Relaxed surfaces of BiCuBr4 (P4122)

Miller indices refer to the conventional cell with roughly a = 8.1 Å, c = 11.5 Å. A slab's termination, or an adsorbate's site, needn't be the most stable one. Unless it was free, the lattice is the bulk crystal's, which may come from another functional.

A (102) slab (12 Bi, 48 Br and 12 Cu atoms), relaxed in r2SCAN:
72
Lattice="8.1037 0 0 0 19.84 0 0 0 28.6167" pbc="T T F"
Br 1.894 1.682 7.433
Br 5.956 11.403 7.38
Br 0.231 14.626 8.232
Br 3.946 5.008 8.268
Br 7.778 5.076 8.347
Br 4.223 14.948 8.409
Bi 3.997 9.669 8.816
Bi 1.772 3.626 9.363
Br 1.976 18.089 9.448
Br 6.116 18.259 9.358
Bi 6.504 13.269 9.478
Cu 1.973 0.63 9.641
Cu 5.778 5.632 9.683
Br 5.977 8.128 9.665
Br 1.972 8.127 9.833
Cu 6.228 0.501 10.393
Bi 4.125 16.742 10.538
Br 4.087 1.56 10.746
Br 0.131 11.461 10.715
Br 4.008 11.436 10.852
Br 0.116 1.581 10.965
Cu 1.945 12.441 11.921
Br 2.037 14.864 11.888
Br 6.178 14.945 11.932
Br 6.139 4.866 11.954
Br 2.047 4.931 12.102
Cu 2.089 7.339 12.139
Br 0.099 8.296 13.125
Br 4.127 8.291 13.092
Br 4.01 18.231 13.147
Br 8.001 18.21 13.155
Bi 4.032 2.979 13.361
Br 1.971 11.634 14.194
Br 6.076 11.698 14.187
Cu 6.015 14.137 14.237
Bi 6.441 6.59 14.308
Bi 1.724 16.511 14.308
Br 1.971 1.547 14.422
Br 6.076 1.483 14.43
Cu 6.015 18.884 14.379
Bi 4.032 10.202 15.256
Br 0.099 4.885 15.491
Br 4.127 4.89 15.525
Br 4.01 14.79 15.47
Br 8.001 14.811 15.461
Cu 2.089 5.842 16.477
Br 2.047 8.25 16.515
Cu 1.945 0.74 16.696
Br 6.139 8.315 16.663
Br 6.178 18.076 16.684
Br 2.037 18.157 16.729
Br 0.116 11.6 17.652
Br 4.008 1.745 17.765
Br 0.131 1.72 17.901
Br 4.087 11.621 17.871
Bi 4.125 16.279 18.079
Cu 6.228 12.68 18.224
Br 1.972 5.054 18.783
Cu 5.778 7.549 18.933
Br 5.977 5.053 18.952
Cu 1.973 12.551 18.975
Bi 6.504 19.752 19.138
Br 1.976 14.932 19.168
Bi 1.772 9.555 19.254
Br 6.116 14.762 19.258
Bi 3.997 3.512 19.801
Br 4.223 18.073 20.208
Br 7.778 8.105 20.27
Br 3.946 8.173 20.349
Br 0.231 18.395 20.385
Br 5.956 1.778 21.237
Br 1.894 11.499 21.184

A (102) slab (12 Bi, 48 Br and 12 Cu atoms), relaxed in r2SCAN:
72
Lattice="8.1037 0 0 0 19.84 0 0 0 28.4789" pbc="T T F"
Br 2.09 18.072 7.218
Br 6.137 18.088 7.345
Cu 2.254 0.381 8.087
Br 4.197 1.711 8.235
Br 0.23 1.612 8.332
Br 3.906 11.591 8.331
Br 7.834 11.681 8.502
Bi 3.974 16.41 8.604
Br 2.112 5.051 9.355
Br 6.145 5.142 9.433
Bi 1.727 10.222 9.53
Bi 6.486 19.836 9.512
Br 6.036 14.787 9.645
Br 1.901 14.898 9.616
Cu 5.679 12.425 9.698
Cu 6.119 7.309 10.359
Bi 4.042 3.668 10.453
Br 0.103 8.234 10.797
Br 3.98 8.21 10.798
Br 0.112 18.124 10.755
Br 4.064 18.119 10.764
Br 2.005 1.693 11.802
Cu 2.034 19.11 11.8
Br 6.128 1.691 11.901
Br 6.07 11.472 11.922
Br 1.938 11.618 11.881
Cu 2.049 14.086 11.857
Br 4.075 14.85 12.997
Br 3.996 5.012 13.058
Br 7.996 4.987 13.053
Br 0.125 14.903 13.088
Bi 4.052 9.574 13.32
Br 1.999 18.304 14.088
Cu 6.015 0.937 14.198
Bi 1.678 3.29 14.239
Bi 6.407 13.21 14.239
Br 6.088 18.318 14.169
Cu 6.015 5.644 14.281
Br 6.088 8.103 14.31
Br 1.999 8.117 14.391
Bi 4.052 16.847 15.159
Br 3.996 1.569 15.421
Br 7.996 1.594 15.426
Br 0.125 11.518 15.391
Br 4.075 11.57 15.482
Br 6.128 4.889 16.578
Cu 2.049 12.334 16.622
Br 1.938 14.803 16.598
Br 6.07 14.949 16.557
Br 2.005 4.888 16.677
Cu 2.034 7.31 16.679
Br 0.112 8.297 17.724
Br 4.064 8.301 17.715
Br 0.103 18.187 17.682
Br 3.98 18.21 17.681
Bi 4.042 2.913 18.026
Cu 6.119 19.112 18.12
Br 6.036 11.634 18.834
Cu 5.679 13.996 18.781
Br 1.901 11.523 18.863
Bi 1.727 16.199 18.949
Br 6.145 1.438 19.046
Bi 6.486 6.584 18.967
Br 2.112 1.53 19.124
Bi 3.974 10.01 19.875
Br 7.834 14.739 19.977
Br 0.23 4.969 20.146
Br 3.906 14.83 20.148
Br 4.197 4.869 20.244
Cu 2.254 6.2 20.392
Br 6.137 8.333 21.134
Br 2.09 8.349 21.261

A (110) slab (8 Bi, 32 Br and 8 Cu atoms), relaxed in r2SCAN:
48
Lattice="11.4433 0 0 0 11.4603 0 0 0 25.9203" pbc="T T F"
Br 5.774 1.32 8.549
Br 0.039 7.317 8.515
Br 8.591 10.085 8.516
Br 11.399 1.475 8.637
Br 8.496 4.097 8.592
Br 5.688 7.043 8.644
Br 2.82 4.356 8.688
Br 2.92 10.12 8.69
Bi 5.793 9.805 8.925
Bi 2.676 1.592 9.013
Cu 7.896 1.997 9.515
Cu 9.87 0.073 9.929
Cu 4.284 5.687 10.059
Bi 0.026 7.46 11.109
Bi 8.506 4.213 11.362
Br 11.437 4.32 11.442
Br 8.48 7.168 11.394
Br 11.353 10.174 11.405
Br 5.652 4.265 11.518
Br 2.897 7.186 11.478
Br 8.578 1.275 11.649
Br 5.741 9.971 11.61
Br 2.786 1.537 11.686
Cu 7.064 8.421 12.941
Cu 1.343 3.039 12.979
Br 8.508 9.923 14.234
Br 0.02 1.489 14.31
Br 2.856 10.185 14.271
Br 8.619 4.274 14.442
Br 11.374 7.195 14.402
Br 5.632 1.286 14.515
Br 2.758 4.292 14.526
Br 5.715 7.14 14.478
Bi 2.785 7.247 14.559
Bi 5.747 4 14.812
Cu 10.005 5.773 15.861
Cu 4.149 11.387 15.991
Cu 2.174 9.464 16.405
Bi 8.398 9.869 16.907
Bi 0.071 1.655 16.995
Br 8.642 1.34 17.23
Br 8.541 7.104 17.233
Br 11.409 4.417 17.277
Br 2.775 7.364 17.328
Br 5.677 9.985 17.283
Br 2.87 1.375 17.404
Br 5.761 4.144 17.405
Br 0.052 10.14 17.372

A (100) slab (8 Bi, 32 Br and 8 Cu atoms), relaxed in r2SCAN with the first 20 atoms held:
48
Lattice="8.1037 0 0 0 11.4433 0 0 0 30.7766" pbc="T T F"
Cu 6.004 1.43 11.429
Cu 2.099 4.291 11.429
Br 1.982 8.542 13.321
Br 6.122 8.623 13.321
Bi 1.658 0 13.381
Br 6.122 2.821 13.441
Br 1.982 2.901 13.441
Bi 6.446 5.722 13.381
Cu 2.099 7.152 15.334
Cu 6.004 10.013 15.334
Br 0.138 5.735 15.443
Br 7.966 11.43 15.443
Br 4.112 5.762 15.451
Br 3.992 11.403 15.451
Bi 4.052 2.861 15.775
Br 1.99 8.569 17.295
Br 6.114 8.596 17.295
Br 6.114 2.848 17.571
Br 1.99 2.874 17.571
Bi 4.052 8.582 19.091
Br 3.919 3.552 6.186
Br 5.593 0.058 6.343
Cu 5.844 9.939 7.897
Bi 3.881 1.774 8.054
Br 2.257 8.606 8.985
Br 5.952 2.801 9.425
Br 1.788 3.042 9.408
Br 6.272 8.306 9.352
Bi 3.977 8.515 10.968
Br 3.979 0.044 11.227
Br 0.135 5.73 11.337
Br 4.108 5.655 11.276
Br 7.956 11.441 11.327
Br 3.943 5.627 19.395
Br 4.093 11.437 19.396
Br 8.076 0.054 19.482
Cu 6.068 1.44 19.543
Br 8.069 5.611 19.54
Cu 1.992 4.149 19.613
Br 6.09 8.469 21.388
Bi 6.132 5.422 21.506
Cu 0.149 7.339 21.481
Br 2.141 8.617 21.523
Bi 1.661 0.212 21.56
Br 6.037 2.67 21.614
Br 1.936 2.979 21.693
Br 8.041 5.838 23.434
Br 8.061 11.417 23.525

A (112) slab (12 Bi, 48 Br and 12 Cu atoms), relaxed in r2SCAN with the first 34 atoms held:
72
Lattice="11.4603 0 0 0 16.1953 0 0 0 26.6475" pbc="T T F"
Bi 9.767 5.229 11.115
Br 7.235 1.073 11.203
Br 7.04 5.086 11.239
Br 1.506 1.032 11.32
Br 1.421 5.125 11.276
Br 7.151 9.013 11.323
Br 7.236 13.106 11.279
Br 1.31 9.052 11.36
Br 1.505 13.065 11.395
Bi 4.037 8.909 11.483
Bi 7.423 15.348 13.14
Br 4.226 3.113 13.246
Br 4.309 15.187 13.244
Cu 0 1.066 13.25
Br 9.955 2.997 13.287
Cu 2.761 5.042 13.324
Cu 2.969 13.139 13.324
Br 10.15 15.224 13.282
Br 4.226 6.97 13.401
Br 9.955 7.086 13.36
Cu 0 9.017 13.397
Br 4.309 11.091 13.404
Br 10.15 11.055 13.365
Bi 7.423 10.931 13.508
Bi 4.037 1.174 15.164
Br 1.31 1.031 15.288
Br 7.151 1.07 15.325
Br 1.506 9.051 15.328
Br 1.505 13.214 15.252
Br 1.421 4.958 15.371
Br 7.04 4.997 15.408
Br 7.235 9.01 15.444
Br 7.236 13.173 15.369
Bi 9.767 4.854 15.532
Br 8.082 15.793 7.014
Br 1.297 13.18 7.135
Br 1.458 0.965 7.369
Bi 9.479 13.253 7.504
Br 7.031 12.206 7.67
Br 10.331 10.955 8.912
Br 4.515 14.881 9.096
Br 10.097 3.107 9.2
Br 9.867 7.187 9.183
Cu 7.966 0.094 9.26
Bi 1.603 2.927 9.339
Br 4.393 2.89 9.274
Br 4.173 7.099 9.283
Bi 1.8 14.766 9.26
Br 4.034 10.895 9.359
Cu 5.488 12.714 9.613
Br 10.09 14.685 9.724
Cu 8.973 9.319 9.846
Cu 5.009 5.04 9.914
Cu 5.009 5.043 16.734
Cu 8.973 0.764 16.801
Br 10.09 11.593 16.924
Cu 5.488 13.565 17.035
Bi 1.603 7.156 17.308
Br 4.034 15.384 17.289
Br 4.173 2.984 17.364
Br 10.097 6.976 17.447
Br 4.393 7.193 17.374
Cu 7.966 9.989 17.388
Bi 1.8 11.513 17.388
Br 9.867 2.896 17.465
Br 4.515 11.398 17.551
Br 10.331 15.323 17.736
Br 7.031 14.072 18.978
Bi 9.479 13.026 19.144
Br 1.458 9.118 19.279
Br 1.297 13.099 19.512
Br 8.082 10.486 19.634
